Relaxed structures: P-3m1 Ag2BaS2(10-11) on P21/c HfO2(10-1)

2 cells of Ag2BaS2(10-11) on 2 of HfO2(10-1), with [1-210] along [111]; the film is strained by +0.7% and −2.8% in the plane and +0.4% along its normal. The learned potential PET-MAD placed the film on the substrate, for up to three pairs of terminations. DFT then relaxed up to 6 Å on each side of the interface, with the rest of the substrate held and the rest of the film rigid, and the same atoms of each slab alone.

The interface (28 Ag, 14 Ba, 40 Hf, 80 O and 28 S atoms), relaxed in r2SCAN+rVV10:
190
Lattice="5.1704 6.7011 0 -5.1704 6.7011 0 0 0 56" pbc="T T F"
O -0.41 5.865 6.764
O -0.41 12.566 6.764
Hf -0.172 0.942 7.701
O -1.224 2.889 7.672
Hf -0.172 7.643 7.701
O -1.224 9.59 7.672
O 1.231 2.549 7.885
O 1.231 9.25 7.885
Hf 0.091 4.399 8.08
Hf 0.091 11.1 8.08
O -4.202 6.367 8.723
O 0.968 6.367 8.723
O -1.673 7.423 8.931
O 3.497 7.423 8.931
Hf -2.427 9.388 9.37
Hf 2.743 9.388 9.37
O -1.319 4.677 9.575
O -1.319 11.378 9.575
O 1.332 4.205 9.912
O 1.332 10.906 9.912
Hf -2.792 6.146 10.124
Hf 2.378 6.146 10.124
O -3.457 8.094 10.652
O 1.713 8.094 10.652
O -0.878 2.514 10.845
O -0.878 9.215 10.845
Hf -0.217 4.398 11.489
Hf -0.217 11.099 11.489
O -1.241 6.389 11.641
O 3.93 6.389 11.641
O -3.916 5.922 11.91
O 1.255 5.922 11.91
Hf 0.209 1.22 12.017
Hf 0.209 7.921 12.017
O 0.848 3.136 12.681
O 0.848 9.838 12.681
O -1.737 4.235 12.843
O -1.737 10.936 12.843
Hf -2.371 6.173 13.478
Hf 2.799 6.173 13.478
O -1.334 8.147 13.618
O 3.837 8.147 13.618
O -3.837 7.668 13.881
O 1.334 7.668 13.881
Hf -2.799 9.642 14.021
Hf 2.371 9.642 14.021
O -3.433 4.879 14.655
O 1.737 4.879 14.655
O -0.848 5.977 14.818
O 4.323 5.977 14.818
Hf -0.214 1.214 15.452
Hf -0.214 7.915 15.452
O -1.252 3.188 15.592
O -1.252 9.889 15.592
O 1.252 2.709 15.855
O 1.252 9.41 15.855
Hf 0.214 4.683 15.995
Hf 0.214 11.384 15.995
O -4.323 6.621 16.63
O 0.848 6.621 16.63
O -1.737 7.72 16.792
O 3.433 7.72 16.792
Hf -2.371 9.657 17.427
Hf 2.799 9.657 17.427
O -1.334 4.93 17.567
O -1.334 11.631 17.567
O 1.334 4.452 17.829
O 1.334 11.153 17.829
Hf -2.799 6.426 17.97
Hf 2.371 6.426 17.97
O -3.433 8.363 18.604
O 1.737 8.363 18.604
O -0.848 2.761 18.767
O -0.848 9.462 18.767
Hf -0.214 4.698 19.401
Hf -0.214 11.399 19.401
O -1.252 6.672 19.541
O 3.919 6.673 19.541
O -3.919 6.194 19.804
O 1.252 6.194 19.804
Hf 0.214 1.467 19.944
Hf 0.214 8.168 19.944
O 0.848 3.404 20.579
O 0.848 10.105 20.579
O -1.737 4.503 20.741
O 3.433 4.503 20.741
Hf -2.39 6.437 21.389
Hf 2.805 6.419 21.412
O -1.337 8.422 21.494
O 3.849 8.407 21.555
O -3.846 7.927 21.79
O 1.358 7.958 21.769
Hf 2.364 3.215 21.888
Hf 2.375 9.942 21.94
O 1.71 5.114 22.526
O -3.462 5.145 22.579
O -0.876 6.261 22.712
O 4.271 6.255 22.86
Hf -0.184 8.22 23.281
Hf -0.23 1.461 23.401
O -1.203 10.184 23.446
O -1.279 3.381 23.573
O 1.27 2.945 23.742
Hf 0.144 4.933 23.927
O 1.289 9.695 23.851
Hf 0.24 11.672 24.069
O 0.928 6.883 24.347
O -4.209 6.926 24.581
O -1.569 8.012 24.698
O 3.627 7.964 24.97
Hf -2.441 10.002 25.176
O -1.294 5.207 25.468
Hf 2.697 9.896 25.465
O 1.35 4.728 25.587
O 3.85 5.074 25.596
Hf -2.633 6.729 25.816
Hf 2.222 6.704 25.78
O 1.415 11.502 25.839
O 1.607 8.523 26.378
O -3.002 8.676 26.547
Ag -0.428 5.145 27.886
Ba -0.239 12.613 27.913
S -0.943 2.669 27.986
S 1.886 5.976 28.353
S -2.508 6.5 28.61
Ba 2.006 2.929 28.805
Ag 2.029 8.45 28.811
S -0.065 9.894 29.083
Ag -2.776 4.276 29.75
Ag -0.369 7.398 29.757
Ag -0.897 2.327 30.747
Ag 1.878 5.812 31.091
S 4.248 6.63 31.668
S 1.559 3.257 31.8
Ba -3.098 6.931 31.993
Ba -0.492 10.312 32.036
S -2.547 3.883 32.275
S -0.013 7.228 32.289
Ag -0.193 4.731 33.005
Ag 2.392 8.082 33.005
Ag 1.969 2.959 34.38
Ag 4.554 6.309 34.38
S -3.428 7.173 35.114
S -0.843 10.524 35.114
Ba -2.945 4.147 35.368
Ba -0.359 7.498 35.368
S 0.123 4.479 35.62
S 2.708 7.83 35.62
Ag -0.096 1.975 36.358
Ag 2.489 5.326 36.358
Ag -3.104 6.904 37.733
Ag -0.519 10.255 37.733
S -3.331 4.418 38.467
S -0.746 7.768 38.467
Ba -0.263 4.742 38.721
Ba 2.323 8.092 38.721
S 0.22 1.724 38.974
S 2.805 5.074 38.974
Ag -2.585 9.271 39.711
Ag 0 12.622 39.711
Ag -3.008 4.148 41.086
Ag -0.422 7.499 41.086
S -0.649 5.012 41.82
S 1.936 8.363 41.82
Ba -0.166 1.986 42.075
Ba 2.42 5.337 42.075
S -2.269 9.019 42.327
S 0.316 12.37 42.327
Ag -2.488 6.515 43.064
Ag 0.097 9.866 43.064
Ag -0.326 4.743 44.44
Ag 2.26 8.094 44.44
S -0.541 2.249 45.12
S 2.044 5.6 45.12
Ba -2.605 9.236 45.424
Ba -0.019 12.587 45.424
S -2.139 6.204 45.764
S 0.446 9.555 45.764
Ag -2.353 3.689 46.595
Ag 0.232 7.04 46.595
Ag -0.094 1.923 47.601
Ag 2.491 5.273 47.601
S 2.173 2.836 48.517
S 4.758 6.186 48.517
Ba -2.545 6.509 48.893
Ba 0.041 9.859 48.893
Ag 0.206 4.377 49.018
Ag 2.791 7.728 49.018
S -2.128 3.509 49.206
S 0.457 6.859 49.206

The strained slab of P-3m1 Ag2BaS2(10-11) alone (28 Ag, 14 Ba and 28 S atoms), relaxed in r2SCAN+rVV10:
70
Lattice="5.1704 6.7011 0 -5.1704 6.7011 0 0 0 34.56" pbc="T T F"
S -0.99 2.626 6.827
S 1.596 5.977 6.827
Ag -0.728 5.099 7.02
Ag 1.857 8.45 7.02
Ba 2.014 2.975 7.129
Ba 4.599 6.326 7.129
S -2.703 6.647 7.48
S -0.118 9.998 7.48
Ag -3.038 4.223 8.377
Ag -0.453 7.573 8.377
Ag -0.797 2.466 9.419
Ag 1.788 5.817 9.419
S 1.594 3.29 10.247
S 4.179 6.641 10.247
Ba -3.11 6.957 10.586
Ba -0.525 10.308 10.586
S -2.585 3.891 10.871
S 0 7.241 10.871
Ag -0.208 4.741 11.566
Ag 2.377 8.091 11.566
Ag 1.955 2.968 12.941
Ag 4.54 6.319 12.941
S -3.443 7.183 13.675
S -0.858 10.534 13.675
Ba -2.959 4.157 13.93
Ba -0.374 7.508 13.93
S 0.108 4.489 14.182
S 2.693 7.84 14.182
Ag -0.111 1.985 14.919
Ag 2.474 5.336 14.919
Ag -3.119 6.914 16.295
Ag -0.534 10.264 16.295
S -3.346 4.427 17.029
S -0.761 7.778 17.029
Ba -0.277 4.752 17.283
Ba 2.308 8.102 17.283
S 0.205 1.733 17.535
S 2.79 5.084 17.535
Ag -2.599 9.281 18.273
Ag -0.014 12.632 18.273
Ag -3.022 4.158 19.648
Ag -0.437 7.508 19.648
S -0.664 5.022 20.382
S 1.921 8.373 20.382
Ba -0.18 1.996 20.636
Ba 2.405 5.346 20.636
S -2.283 9.029 20.889
S 0.302 12.38 20.889
Ag -2.502 6.525 21.626
Ag 0.083 9.876 21.626
Ag -0.34 4.753 23.001
Ag 2.245 8.103 23.001
S -0.556 2.259 23.682
S 2.03 5.61 23.682
Ba -2.619 9.246 23.986
Ba -0.034 12.597 23.986
S -2.154 6.214 24.325
S 0.431 9.565 24.325
Ag -2.368 3.699 25.157
Ag 0.218 7.049 25.157
Ag -0.109 1.933 26.162
Ag 2.477 5.283 26.162
S 2.159 2.846 27.079
S 4.744 6.196 27.079
Ba -2.559 6.518 27.455
Ba 0.026 9.869 27.455
Ag 0.192 4.387 27.579
Ag 2.777 7.738 27.579
S -2.143 3.519 27.768
S 0.443 6.869 27.768
